Relaxed point defects in Ag2MgGeTe4 (I-4)

Each is one defect in a periodic cell, named by the atoms that it adds and removes. Nearby atoms may have rearranged, and its site needn't be the most stable one. Unless it was free, the lattice is the bulk crystal's, which may come from another functional.

One Ag vacancy (Ag15Ge8Mg8Te32), relaxed in r2SCAN+rVV10:
63
Lattice="-12.7414 0 0 0 -12.7414 0 19.1121 19.1121 12.3786" pbc="T T T"
Ag -6.371 -12.741 -0.001
Ag -6.371 -6.371 0
Ag 0 -6.371 0.001
Mg -3.091 -9.608 0.056
Mg -9.651 -3.133 0.056
Te 1.571 -1.233 1.398
Te -1.571 1.233 1.398
Te -4.674 -7.88 1.579
Te 1.649 -7.918 1.58
Te -8.067 -4.862 1.579
Te -1.649 -4.823 1.58
Te -4.735 -1.526 1.617
Te -8.006 1.526 1.617
Ag 0.098 -3.03 2.943
Ag -0.098 3.03 2.943
Ge -3.171 0.019 3.05
Ge 3.171 -0.019 3.05
Ge -3.151 -6.364 3.074
Ge 3.151 -6.378 3.074
Ag -6.39 -3.218 3.115
Ag -6.352 3.218 3.115
Te 1.632 -4.809 4.528
Te -1.632 4.809 4.528
Te -4.666 -4.866 4.599
Te -1.679 -1.531 4.563
Te 4.665 -1.533 4.597
Te -4.665 1.533 4.597
Te 1.679 1.531 4.563
Te 4.666 4.866 4.599
Mg 0 0 6.166
Mg 6.371 0 6.189
Ag -3.169 3.23 6.186
Ag 3.14 3.202 6.193
Mg 0 6.371 6.189
Mg 6.371 6.371 6.213
Ag -3.14 9.54 6.193
Ag 3.169 9.511 6.186
Te 4.838 1.706 7.782
Te 11.236 1.705 7.779
Te 7.902 4.692 7.816
Te 4.839 8.05 7.816
Te 1.505 11.037 7.779
Te 7.903 11.035 7.782
Te 1.562 4.739 7.851
Te 11.18 8.002 7.851
Ge 6.351 3.2 9.329
Ge 12.734 3.22 9.305
Ge 6.39 9.542 9.329
Ge 12.749 9.521 9.305
Ag 9.589 12.723 9.264
Ag 3.153 12.76 9.264
Ag 3.341 6.272 9.436
Ag 9.401 6.469 9.436
Te 11.194 4.722 10.799
Te 14.289 8.019 10.799
Te 11.232 11.045 10.8
Te 4.845 11.106 10.762
Te 7.897 14.377 10.762
Te 14.25 14.438 10.8
Te 5.138 4.8 10.981
Te 7.604 7.942 10.981
Mg 9.504 9.461 12.322
Mg 15.979 16.022 12.322
